Relaxed structures from a DFT study of SiH3I adsorbed on Si-terminated IrSi(011) (axes b < a < c)

They can include metastable forms and reference structures, such as a clean host or a free molecule. Learned potentials proposed many of the starting structures, and made any amorphous part.

A slab (H3IIr48Si49), relaxed in rev-vdW-DF2 with the first 48 atoms held:
101
Lattice="13.176 0 0 -5.5698 11.9409 0 0 0 25" pbc="T T F"
Si 6.923 2.416 6
Si -0.296 2.818 6
Si 2.237 5.401 6
Si 8.194 5.803 6
Si -2.449 8.386 6
Si 3.507 8.788 6
Si 6.04 11.371 6
Si -1.179 11.774 6
Ir 0.398 0.6 6.788
Ir 4.62 2.107 6.788
Ir 8.888 3.585 6.788
Ir -0.066 5.092 6.788
Ir 4.201 6.571 6.788
Ir 8.423 8.078 6.788
Ir -0.485 9.556 6.788
Ir 3.737 11.063 6.788
Ir 6.696 0.194 7.05
Ir 10.963 1.672 7.05
Ir 2.009 3.179 7.05
Ir 6.277 4.657 7.05
Ir -2.677 6.164 7.05
Ir 1.59 7.643 7.05
Ir 5.812 9.15 7.05
Ir -3.096 10.628 7.05
Si 2.703 0.961 7.837
Si 8.66 1.364 7.837
Si 11.193 3.947 7.837
Si 3.973 4.349 7.837
Si 6.506 6.932 7.837
Si -0.713 7.334 7.837
Si 1.82 9.917 7.837
Si 7.777 10.319 7.837
Si 12.434 0.724 8.916
Si 5.215 1.126 8.916
Si 7.747 3.709 8.916
Si 0.528 4.111 8.916
Si 3.061 6.694 8.916
Si 9.018 7.096 8.916
Si -1.625 9.68 8.916
Si 4.331 10.082 8.916
Ir 10.131 0.415 9.704
Ir 1.222 1.894 9.704
Ir 5.444 3.401 9.704
Ir 9.712 4.879 9.704
Ir 0.758 6.386 9.704
Ir 5.025 7.864 9.704
Ir -3.929 9.371 9.704
Ir 0.339 10.849 9.704
Ir 7.527 1.508 9.902
Ir -1.376 2.98 9.913
Ir 2.841 4.485 9.918
Ir 7.115 5.965 9.914
Ir -1.85 7.472 9.911
Ir 2.428 8.948 9.909
Ir 6.64 10.46 9.912
Ir -2.263 11.931 9.905
Si 9.506 2.654 10.75
Si 4.819 5.64 10.746
Si 7.317 8.246 10.749
Si 0.133 8.624 10.742
Si 2.634 11.231 10.737
Si -4.556 11.613 10.739
Si 3.525 2.258 10.78
Si -1.172 5.26 10.752
Si 0.121 2.172 11.879
Si 6.15 2.523 11.881
Si 8.617 5.154 11.884
Si 1.466 5.503 11.883
Si 3.925 8.137 11.88
Si -3.222 8.488 11.88
Si -0.763 11.134 11.878
Si 5.265 11.481 11.884
Ir 6.874 0.312 12.56
Ir 10.993 1.873 12.604
Ir 2.183 3.293 12.618
Ir 6.309 4.862 12.599
Ir -2.505 6.284 12.606
Ir 1.615 7.846 12.593
Ir 5.979 9.268 12.597
Ir -3.065 10.834 12.581
Ir 8.388 2.909 12.813
Ir -0.47 4.356 12.819
Ir 3.7 5.899 12.811
Ir 8.018 7.343 12.817
Ir -0.987 8.888 12.796
Ir 3.327 10.317 12.805
Ir 7.501 11.858 12.805
Ir 4.226 1.372 12.907
Si 9.108 0.664 13.42
Si 1.857 1.085 13.407
Si 4.427 3.684 13.421
Si 10.367 4.067 13.416
Si -0.255 6.646 13.423
Si 5.682 7.056 13.413
Si 8.232 9.627 13.419
Si 1 10.04 13.433
H 4.851 0.822 14.777
Si 4.51 0.23 16.145
H -2.435 11.616 16.239
I 0.539 10.268 16.414
H 4.802 1.194 17.242

A slab (H3IIr48Si49), relaxed in rev-vdW-DF2 with the first 48 atoms held:
101
Lattice="13.176 0 0 -5.5698 11.9409 0 0 0 25" pbc="T T F"
Si 6.923 2.416 6
Si -0.296 2.818 6
Si 2.237 5.401 6
Si 8.194 5.803 6
Si -2.449 8.386 6
Si 3.507 8.788 6
Si 6.04 11.371 6
Si -1.179 11.774 6
Ir 0.398 0.6 6.788
Ir 4.62 2.107 6.788
Ir 8.888 3.585 6.788
Ir -0.066 5.092 6.788
Ir 4.201 6.571 6.788
Ir 8.423 8.078 6.788
Ir -0.485 9.556 6.788
Ir 3.737 11.063 6.788
Ir 6.696 0.194 7.05
Ir 10.963 1.672 7.05
Ir 2.009 3.179 7.05
Ir 6.277 4.657 7.05
Ir -2.677 6.164 7.05
Ir 1.59 7.643 7.05
Ir 5.812 9.15 7.05
Ir -3.096 10.628 7.05
Si 2.703 0.961 7.837
Si 8.66 1.364 7.837
Si 11.193 3.947 7.837
Si 3.973 4.349 7.837
Si 6.506 6.932 7.837
Si -0.713 7.334 7.837
Si 1.82 9.917 7.837
Si 7.777 10.319 7.837
Si 12.434 0.724 8.916
Si 5.215 1.126 8.916
Si 7.747 3.709 8.916
Si 0.528 4.111 8.916
Si 3.061 6.694 8.916
Si 9.018 7.096 8.916
Si -1.625 9.68 8.916
Si 4.331 10.082 8.916
Ir 10.131 0.415 9.704
Ir 1.222 1.894 9.704
Ir 5.444 3.401 9.704
Ir 9.712 4.879 9.704
Ir 0.758 6.386 9.704
Ir 5.025 7.864 9.704
Ir -3.929 9.371 9.704
Ir 0.339 10.849 9.704
Ir 7.516 1.498 9.914
Ir -1.378 2.968 9.906
Ir 7.123 5.959 9.899
Ir -1.861 7.457 9.89
Ir 6.638 10.458 9.916
Ir -2.263 11.926 9.903
Ir 2.862 4.509 10.024
Ir 2.408 8.935 9.962
Si 3.528 2.253 10.726
Si 9.501 2.649 10.734
Si -1.168 5.246 10.728
Si 4.863 5.651 10.684
Si 7.319 8.244 10.731
Si 0.104 8.619 10.714
Si 2.614 11.238 10.737
Si -4.553 11.604 10.719
Si 3.871 8.093 11.848
Si 0.089 2.127 11.869
Si 6.116 2.464 11.878
Si 8.569 5.092 11.876
Si 1.371 5.494 11.886
Si -3.238 8.435 11.866
Si -0.779 11.081 11.877
Si 5.228 11.425 11.879
Ir 6.248 4.81 12.535
Ir -2.549 6.221 12.507
Ir -3.082 10.76 12.549
Ir 6.819 0.271 12.612
Ir 10.959 1.825 12.569
Ir 5.937 9.2 12.573
Ir 2.05 3.268 12.742
Ir 4.157 1.334 12.806
Ir 8.352 2.86 12.788
Ir -0.534 4.335 12.8
Ir 3.637 5.793 12.811
Ir 7.987 7.289 12.78
Ir 1.618 7.738 12.823
Ir -0.989 8.799 12.772
Ir 3.285 10.28 12.774
Ir 7.475 11.793 12.769
Si 9.085 0.614 13.413
Si 1.84 0.989 13.377
Si 4.419 3.585 13.445
Si 10.323 4.024 13.417
Si 5.662 6.986 13.373
Si 8.204 9.565 13.397
Si 0.943 10.003 13.432
Si -0.383 6.587 13.668
H 1.659 3.524 14.279
Si 2.819 7.023 14.71
H 3.72 8.02 15.377
H 2.273 6.119 15.764
I -0.804 6.682 16.147

A slab (H3IIr48Si49), relaxed in rev-vdW-DF2 with the first 48 atoms held:
101
Lattice="13.176 0 0 -5.5698 11.9409 0 0 0 25" pbc="T T F"
Si 6.923 2.416 6
Si -0.296 2.818 6
Si 2.237 5.401 6
Si 8.194 5.803 6
Si -2.449 8.386 6
Si 3.507 8.788 6
Si 6.04 11.371 6
Si -1.179 11.774 6
Ir 0.398 0.6 6.788
Ir 4.62 2.107 6.788
Ir 8.888 3.585 6.788
Ir -0.066 5.092 6.788
Ir 4.201 6.571 6.788
Ir 8.423 8.078 6.788
Ir -0.485 9.556 6.788
Ir 3.737 11.063 6.788
Ir 6.696 0.194 7.05
Ir 10.963 1.672 7.05
Ir 2.009 3.179 7.05
Ir 6.277 4.657 7.05
Ir -2.677 6.164 7.05
Ir 1.59 7.643 7.05
Ir 5.812 9.15 7.05
Ir -3.096 10.628 7.05
Si 2.703 0.961 7.837
Si 8.66 1.364 7.837
Si 11.193 3.947 7.837
Si 3.973 4.349 7.837
Si 6.506 6.932 7.837
Si -0.713 7.334 7.837
Si 1.82 9.917 7.837
Si 7.777 10.319 7.837
Si 12.434 0.724 8.916
Si 5.215 1.126 8.916
Si 7.747 3.709 8.916
Si 0.528 4.111 8.916
Si 3.061 6.694 8.916
Si 9.018 7.096 8.916
Si -1.625 9.68 8.916
Si 4.331 10.082 8.916
Ir 10.131 0.415 9.704
Ir 1.222 1.894 9.704
Ir 5.444 3.401 9.704
Ir 9.712 4.879 9.704
Ir 0.758 6.386 9.704
Ir 5.025 7.864 9.704
Ir -3.929 9.371 9.704
Ir 0.339 10.849 9.704
Ir 7.524 1.5 9.905
Ir -1.381 2.978 9.917
Ir 2.838 4.49 9.909
Ir 7.116 5.966 9.902
Ir -1.847 7.477 9.913
Ir 2.428 8.946 9.912
Ir 6.644 10.46 9.913
Ir -2.261 11.931 9.911
Si 3.515 2.273 10.741
Si -1.171 5.259 10.745
Si 4.82 5.642 10.736
Si 7.318 8.244 10.749
Si 0.134 8.624 10.748
Si 2.636 11.228 10.738
Si 9.488 2.656 10.78
Si -4.553 11.61 10.752
Si 0.121 2.161 11.883
Si 6.167 2.52 11.878
Si 8.617 5.146 11.881
Si 1.469 5.502 11.88
Si 3.933 8.13 11.884
Si -3.218 8.494 11.884
Si -0.761 11.115 11.88
Si 5.278 11.474 11.879
Ir 6.868 0.307 12.579
Ir 10.991 1.876 12.617
Ir 2.182 3.286 12.592
Ir 6.307 4.866 12.559
Ir -2.507 6.279 12.598
Ir 1.626 7.841 12.596
Ir 5.981 9.26 12.604
Ir -3.062 10.832 12.605
Ir 4.226 1.369 12.796
Ir -0.464 4.353 12.81
Ir 3.697 5.882 12.803
Ir 8.021 7.336 12.813
Ir -0.98 8.876 12.816
Ir 3.33 10.316 12.804
Ir 7.507 11.862 12.818
Ir 8.386 2.915 12.906
Si 9.128 0.647 13.406
Si 1.885 1.084 13.423
Si 4.43 3.656 13.432
Si 10.396 4.075 13.421
Si -0.253 6.638 13.412
Si 5.682 7.04 13.419
Si 8.233 9.62 13.415
Si 0.999 10.036 13.418
H 7.628 3.236 14.786
Si 7.216 2.659 16.142
H 7.263 1.176 16.207
I 4.828 3.347 16.414
H 7.975 3.294 17.256

A slab (H3IIr48Si49), relaxed in rev-vdW-DF2 with the first 48 atoms held:
101
Lattice="13.176 0 0 -5.5698 11.9409 0 0 0 25" pbc="T T F"
Si 6.923 2.416 6
Si -0.296 2.818 6
Si 2.237 5.401 6
Si 8.194 5.803 6
Si -2.449 8.386 6
Si 3.507 8.788 6
Si 6.04 11.371 6
Si -1.179 11.774 6
Ir 0.398 0.6 6.788
Ir 4.62 2.107 6.788
Ir 8.888 3.585 6.788
Ir -0.066 5.092 6.788
Ir 4.201 6.571 6.788
Ir 8.423 8.078 6.788
Ir -0.485 9.556 6.788
Ir 3.737 11.063 6.788
Ir 6.696 0.194 7.05
Ir 10.963 1.672 7.05
Ir 2.009 3.179 7.05
Ir 6.277 4.657 7.05
Ir -2.677 6.164 7.05
Ir 1.59 7.643 7.05
Ir 5.812 9.15 7.05
Ir -3.096 10.628 7.05
Si 2.703 0.961 7.837
Si 8.66 1.364 7.837
Si 11.193 3.947 7.837
Si 3.973 4.349 7.837
Si 6.506 6.932 7.837
Si -0.713 7.334 7.837
Si 1.82 9.917 7.837
Si 7.777 10.319 7.837
Si 12.434 0.724 8.916
Si 5.215 1.126 8.916
Si 7.747 3.709 8.916
Si 0.528 4.111 8.916
Si 3.061 6.694 8.916
Si 9.018 7.096 8.916
Si -1.625 9.68 8.916
Si 4.331 10.082 8.916
Ir 10.131 0.415 9.704
Ir 1.222 1.894 9.704
Ir 5.444 3.401 9.704
Ir 9.712 4.879 9.704
Ir 0.758 6.386 9.704
Ir 5.025 7.864 9.704
Ir -3.929 9.371 9.704
Ir 0.339 10.849 9.704
Ir 7.526 1.506 9.911
Ir -1.375 2.978 9.912
Ir 2.84 4.492 9.913
Ir 7.113 5.959 9.91
Ir -1.846 7.475 9.912
Ir 2.427 8.948 9.913
Ir 6.638 10.456 9.901
Ir -2.264 11.934 9.913
Si 3.517 2.273 10.742
Si 9.51 2.653 10.748
Si -1.172 5.259 10.748
Si 7.32 8.244 10.734
Si 2.634 11.23 10.743
Si 4.821 5.639 10.751
Si 0.132 8.624 10.75
Si -4.573 11.612 10.774
Si 0.122 2.156 11.886
Si 6.159 2.524 11.88
Si 8.616 5.142 11.879
Si 1.468 5.505 11.883
Si 3.925 8.131 11.882
Si -3.218 8.489 11.882
Si -0.765 11.114 11.879
Si 5.282 11.475 11.874
Ir 6.865 0.303 12.589
Ir 10.992 1.872 12.603
Ir 2.178 3.288 12.593
Ir 6.31 4.861 12.603
Ir -2.509 6.277 12.598
Ir 1.621 7.843 12.601
Ir 5.985 9.258 12.575
Ir -3.071 10.829 12.6
Ir 4.226 1.368 12.805
Ir 8.388 2.906 12.812
Ir -0.47 4.35 12.811
Ir 3.702 5.892 12.816
Ir 8.017 7.33 12.79
Ir -0.987 8.874 12.818
Ir 3.336 10.321 12.806
Ir 7.502 11.861 12.889
Si 9.112 0.666 13.411
Si 1.911 1.078 13.411
Si 4.432 3.652 13.409
Si 10.369 4.066 13.42
Si -0.259 6.635 13.418
Si 5.684 7.055 13.424
Si 8.244 9.597 13.448
Si 0.996 10.035 13.416
H 12.535 0.152 14.836
H 5.169 10.571 15.712
Si 6.438 11.279 16.021
I 8.197 9.561 16.471
H 11.924 0.17 17.257

A slab (H3IIr48Si49), relaxed in rev-vdW-DF2 with the first 48 atoms held:
101
Lattice="13.176 0 0 -5.5698 11.9409 0 0 0 25" pbc="T T F"
Si 6.923 2.416 6
Si -0.296 2.818 6
Si 2.237 5.401 6
Si 8.194 5.803 6
Si -2.449 8.386 6
Si 3.507 8.788 6
Si 6.04 11.371 6
Si -1.179 11.774 6
Ir 0.398 0.6 6.788
Ir 4.62 2.107 6.788
Ir 8.888 3.585 6.788
Ir -0.066 5.092 6.788
Ir 4.201 6.571 6.788
Ir 8.423 8.078 6.788
Ir -0.485 9.556 6.788
Ir 3.737 11.063 6.788
Ir 6.696 0.194 7.05
Ir 10.963 1.672 7.05
Ir 2.009 3.179 7.05
Ir 6.277 4.657 7.05
Ir -2.677 6.164 7.05
Ir 1.59 7.643 7.05
Ir 5.812 9.15 7.05
Ir -3.096 10.628 7.05
Si 2.703 0.961 7.837
Si 8.66 1.364 7.837
Si 11.193 3.947 7.837
Si 3.973 4.349 7.837
Si 6.506 6.932 7.837
Si -0.713 7.334 7.837
Si 1.82 9.917 7.837
Si 7.777 10.319 7.837
Si 12.434 0.724 8.916
Si 5.215 1.126 8.916
Si 7.747 3.709 8.916
Si 0.528 4.111 8.916
Si 3.061 6.694 8.916
Si 9.018 7.096 8.916
Si -1.625 9.68 8.916
Si 4.331 10.082 8.916
Ir 10.131 0.415 9.704
Ir 1.222 1.894 9.704
Ir 5.444 3.401 9.704
Ir 9.712 4.879 9.704
Ir 0.758 6.386 9.704
Ir 5.025 7.864 9.704
Ir -3.929 9.371 9.704
Ir 0.339 10.849 9.704
Ir 7.528 1.505 9.913
Ir -1.377 2.977 9.912
Ir 2.836 4.486 9.901
Ir 7.107 5.963 9.917
Ir -1.845 7.476 9.913
Ir 2.429 8.95 9.908
Ir 6.644 10.464 9.914
Ir -2.258 11.933 9.912
Si 3.523 2.274 10.738
Si 7.32 8.243 10.747
Si 0.138 8.627 10.749
Si 9.508 2.655 10.754
Si -1.166 5.256 10.754
Si 4.793 5.646 10.795
Si 2.633 11.23 10.753
Si -4.552 11.611 10.752
Si 0.128 2.178 11.88
Si 6.17 2.532 11.876
Si 8.618 5.158 11.879
Si 1.496 5.522 11.876
Si 3.939 8.139 11.886
Si -3.207 8.503 11.881
Si -0.746 11.131 11.881
Si 5.279 11.491 11.884
Ir 6.875 0.322 12.605
Ir 11.008 1.888 12.612
Ir 2.193 3.304 12.57
Ir 6.316 4.872 12.619
Ir -2.499 6.288 12.601
Ir 1.632 7.869 12.595
Ir 5.991 9.274 12.598
Ir -3.053 10.841 12.604
Ir 4.223 1.374 12.81
Ir 8.399 2.917 12.822
Ir -0.451 4.371 12.831
Ir 8.034 7.349 12.815
Ir -0.975 8.894 12.818
Ir 3.344 10.334 12.82
Ir 7.515 11.876 12.823
Ir 3.711 5.915 12.918
Si 9.127 0.678 13.422
Si 1.892 1.093 13.413
Si 4.452 3.647 13.405
Si 10.378 4.08 13.42
Si -0.253 6.662 13.395
Si 5.722 7.069 13.429
Si 8.243 9.636 13.413
Si 1.005 10.055 13.426
H 0.231 4.006 15.48
I 2.771 6.013 15.94
H 2.21 2.814 16.358
Si 1.359 4.027 16.46
H 0.883 4.24 17.855
